Relaxed surfaces of Ba3AgIO7 (Cmcm)

Miller indices refer to the conventional cell with roughly a = 6.0 Å, b = 21.5 Å, c = 6.0 Å. A slab's termination, or an adsorbate's site, needn't be the most stable one. Unless it was free, the lattice is the bulk crystal's, which may come from another functional.

A (130) slab (6 Ag, 18 Ba, 6 I and 42 O atoms), relaxed in r2SCAN with the first 24 atoms held:
72
Lattice="6.0009 0 0 0 14.1456 0 0 0 29.2152" pbc="T T F"
Ag 1.5 13.678 12.55
O 1.5 4.994 13.181
Ba 4.501 5.041 13.22
O 0.155 7.345 13.432
O 2.845 7.345 13.432
Ba 1.5 10.004 13.43
O 4.501 10.128 13.535
Ba 4.501 0.877 13.687
O 3.156 12.445 13.758
O 5.846 12.445 13.758
O 1.5 1.205 13.964
I 1.5 6.497 14.452
I 4.501 11.581 14.764
O 4.501 2.727 15.251
Ba 1.5 3.055 15.529
O 0.155 5.632 15.457
O 2.845 5.632 15.457
O 1.5 7.95 15.681
Ba 4.501 8.074 15.785
O 3.156 10.733 15.783
O 5.846 10.733 15.783
Ba 1.5 13.037 15.995
O 4.501 13.084 16.035
Ag 4.501 4.4 16.666
Ag 1.5 3.531 8.008
O 1.5 8.919 8.758
Ba 4.501 9.08 8.785
O 0.135 11.294 8.814
O 2.866 11.294 8.814
Ba 1.5 13.799 8.94
O 3.123 2.227 9.041
O 5.878 2.227 9.041
O 4.501 14.011 8.977
Ba 4.501 4.725 9.153
O 1.5 4.924 9.587
I 1.5 10.488 9.797
I 4.501 1.383 10.028
O 4.501 6.85 10.292
Ba 1.5 7.068 10.801
O 0.165 9.711 10.927
O 2.836 9.711 10.927
O 1.5 12.032 10.96
O 3.161 0.63 11.145
O 5.841 0.63 11.145
Ba 4.501 12.058 11.102
O 4.501 3 11.252
Ba 1.5 2.816 11.39
Ag 4.501 8.317 12
Ag 1.5 9.761 17.215
Ba 4.501 1.116 17.825
O 1.5 0.932 17.964
O 0.16 3.303 18.07
O 2.84 3.303 18.07
Ba 1.5 6.019 18.113
O 4.501 6.046 18.255
O 3.165 8.367 18.289
O 5.836 8.367 18.289
Ba 4.501 11.01 18.415
O 1.5 11.228 18.923
I 1.5 2.549 19.187
I 4.501 7.589 19.418
O 4.501 13.154 19.628
Ba 1.5 13.353 20.063
O 0.123 1.705 20.174
O 2.878 1.705 20.174
O 1.5 4.067 20.238
Ba 4.501 4.278 20.275
O 3.135 6.784 20.401
O 5.866 6.784 20.401
Ba 1.5 8.997 20.43
O 4.501 9.159 20.457
Ag 4.501 0.401 21.207

A (021) slab (4 Ag, 12 Ba, 4 I and 28 O atoms), relaxed in r2SCAN with the first 22 atoms held:
48
Lattice="6.0895 0 0 -3.0447 12.3562 0 0 0 26.7641" pbc="T T F"
O 3.045 9.929 11.395
Ba 0 9.96 11.378
O -1.719 12.293 11.62
O 1.719 12.293 11.62
O 3.045 2.656 12.003
Ba 0 2.555 12.059
O 1.719 4.982 12.25
O 4.371 4.982 12.25
O 0 7.842 12.555
Ba 3.045 7.444 12.776
Ag 3.045 0.6 13.146
Ag 0 5.927 13.618
Ba 3.045 11.44 13.988
O 0 11.042 14.209
O 1.326 1.545 14.514
O 4.763 1.545 14.514
Ba 3.045 3.972 14.705
O 0 3.871 14.761
O 1.719 6.59 15.144
O 4.371 6.59 15.144
Ba 0 8.924 15.386
O 3.045 8.955 15.369
Ag 0 9.932 7.983
Ba 3.045 8.507 9.021
O 0 8.143 9.077
O -1.69 10.932 9.288
O 1.69 10.932 9.288
O 0 0.963 9.547
Ba 3.045 1.229 9.677
O 1.697 3.707 9.935
O 4.393 3.707 9.935
O 3.045 6.139 10.236
Ba 0 5.96 10.252
I 3.045 11.68 10.393
I 3.045 4.35 11.043
I 0 2.178 15.721
I 3.045 7.204 16.371
O 0 0.388 16.528
Ba 3.045 0.568 16.512
O 1.348 2.821 16.83
O 4.742 2.821 16.83
Ba 0 5.299 17.087
O 3.045 5.565 17.217
O -1.69 7.951 17.476
O 1.69 7.951 17.476
Ba 3.045 10.376 17.743
O 0 10.741 17.687
Ag 0 8.951 18.781

A (001) slab (4 Ag, 12 Ba, 4 I and 28 O atoms), relaxed in r2SCAN with the first 20 atoms held:
48
Lattice="6.0895 0 0 -3.0447 10.8011 0 0 0 27.4914" pbc="T T F"
O 0 1.39 12.245
Ba 3.045 1.426 12.245
I 0 3.359 12.245
O 0 5.262 12.245
Ba 3.045 5.377 12.245
Ag 0 7.614 12.245
Ba 3.045 9.349 12.245
O 0 9.804 12.245
O 1.326 3.348 13.59
O 4.763 3.348 13.59
O -1.719 7.453 13.901
O 1.719 7.453 13.901
O 3.045 0.997 15.246
Ba 0 1.452 15.246
Ag 3.045 3.187 15.246
Ba 0 5.424 15.246
O 3.045 5.539 15.246
I 3.045 7.442 15.246
Ba 0 9.375 15.246
O 3.045 9.411 15.246
O -1.627 7.537 8.087
O 1.627 7.537 8.087
Ag 3.045 3.278 9.092
O 3.045 5.514 9.334
I 3.045 7.466 9.252
O 3.045 1.167 9.377
Ba 0 1.301 9.428
Ba 0 5.659 9.395
Ba 0 9.398 9.372
O 3.045 9.457 9.498
O -1.745 7.413 10.685
O 1.745 7.413 10.685
O 1.312 3.325 10.886
O 4.777 3.325 10.886
O -1.732 7.477 16.605
O 1.732 7.477 16.605
O 1.3 3.388 16.806
O 4.789 3.388 16.806
O 0 1.344 17.994
Ba 3.045 1.403 18.119
Ba 3.045 5.142 18.096
Ba 3.045 9.5 18.063
O 0 9.634 18.115
I 0 3.335 18.239
O 0 5.287 18.157
Ag 0 7.523 18.399
O 1.417 3.264 19.404
O 4.672 3.264 19.404
